Relaxed structures from a DFT study of the etch step (*C)3SiF + H(g) → Si-H-C, with the radical bridging the two atoms whose bond has parted (H• breaking the Si-C back bond, from the C side) on 4H-SiC(0001), with one F on each top Si atom

They can include metastable forms, forms that only their symmetry keeps from distorting, and reference structures, such as a clean host or a free molecule. Many lattices were held, and may come from another functional. Learned potentials proposed many of the starting structures, and made any amorphous part.

A slab (48 C, 12 F, 13 H and 48 Si atoms, net moment 1 μB), relaxed in r2SCAN+rVV10 with the first 36 atoms held:
121
Lattice="10.6518 0 0 -5.3259 9.2248 0 0 0 22.5" pbc="T T F"
H 0 0 6
H 5.326 0 6
H 2.663 1.537 6
H 7.989 1.537 6
H 0 3.075 6
H 5.326 3.075 6
H -2.663 4.612 6
H 2.663 4.612 6
H 0 6.15 6
H 5.326 6.15 6
H -2.663 7.687 6
H 2.663 7.687 6
C 0 0 7.098
C 5.326 0 7.098
C 2.663 1.537 7.098
C 7.989 1.537 7.098
C 0 3.075 7.098
C 5.326 3.075 7.098
C -2.663 4.612 7.098
C 2.663 4.612 7.098
C 0 6.15 7.098
C 5.326 6.15 7.098
C -2.663 7.687 7.098
C 2.663 7.687 7.098
Si 3.551 0 7.729
Si 8.877 0 7.729
Si 0.888 1.537 7.729
Si 6.214 1.537 7.729
Si -1.775 3.075 7.729
Si 3.551 3.075 7.729
Si 0.888 4.612 7.729
Si 6.213 4.612 7.729
Si -1.775 6.15 7.729
Si 3.551 6.15 7.729
Si -4.438 7.687 7.729
Si 0.888 7.687 7.729
C 8.875 0.006 9.618
C 0.891 1.535 9.608
C 6.212 1.539 9.619
C -1.776 3.078 9.619
C 3.551 3.074 9.616
C 0.887 4.613 9.613
C 6.217 4.612 9.621
C -1.777 6.147 9.619
C 3.551 6.151 9.617
C 0.891 7.69 9.608
C 6.212 7.686 9.618
C -1.777 9.219 9.618
Si 0 0.004 10.243
Si 2.663 1.533 10.24
Si 0.003 3.069 10.238
Si 2.662 4.612 10.244
Si 0.003 6.156 10.238
Si 2.663 7.692 10.24
Si 0 9.221 10.243
Si 7.986 1.545 10.254
Si 5.325 3.078 10.25
Si -2.662 4.612 10.261
Si 5.326 6.147 10.251
Si -2.665 7.68 10.254
C 0.002 0.005 12.124
C 2.663 1.529 12.12
C 7.982 1.551 12.145
C 0.007 3.064 12.111
C 5.324 3.078 12.137
C 2.659 4.612 12.129
C 5.324 6.147 12.137
C 0.007 6.161 12.111
C -2.67 7.674 12.145
C 2.663 7.696 12.12
C 0.001 9.22 12.124
C -2.656 4.613 12.164
Si 4.436 1.527 12.748
Si -0.852 4.613 12.745
Si 4.437 7.698 12.748
Si 7.099 0.008 12.762
Si -0.888 1.544 12.755
Si 1.781 3.068 12.756
Si 7.093 3.088 12.798
Si 4.431 4.613 12.761
Si 7.093 6.137 12.799
Si 1.781 6.157 12.756
Si -0.888 7.681 12.755
Si -3.552 9.217 12.762
C 4.423 1.493 14.629
C -0.579 4.613 14.564
C 4.423 7.732 14.629
C 7.1 0.017 14.655
C -0.885 1.556 14.651
C 1.837 3.039 14.65
C 7.029 3.058 14.708
C 4.429 4.613 14.662
C 1.837 6.186 14.65
C 7.03 6.166 14.709
C -0.885 7.669 14.652
C -3.551 9.208 14.655
Si 0.002 0.012 15.247
Si 0.09 3.044 15.234
Si 0.09 6.181 15.235
Si 0.002 9.214 15.247
Si 2.676 1.499 15.254
Si 7.99 1.552 15.272
Si 5.24 3.024 15.255
H -1.522 4.613 15.334
Si 2.664 4.613 15.253
Si 5.24 6.201 15.255
Si -2.662 7.673 15.272
Si 2.676 7.727 15.253
Si 7.536 4.613 15.595
F -0.004 0.01 16.83
F 2.661 1.491 16.837
F 5.132 2.961 16.833
F -0.003 3.091 16.816
F 2.626 4.613 16.836
F -0.002 6.134 16.817
F 5.131 6.264 16.834
F 2.662 7.735 16.837
F -0.004 9.217 16.831
F 8.01 1.554 16.856
F -2.642 7.672 16.857
F 7.096 4.612 17.113
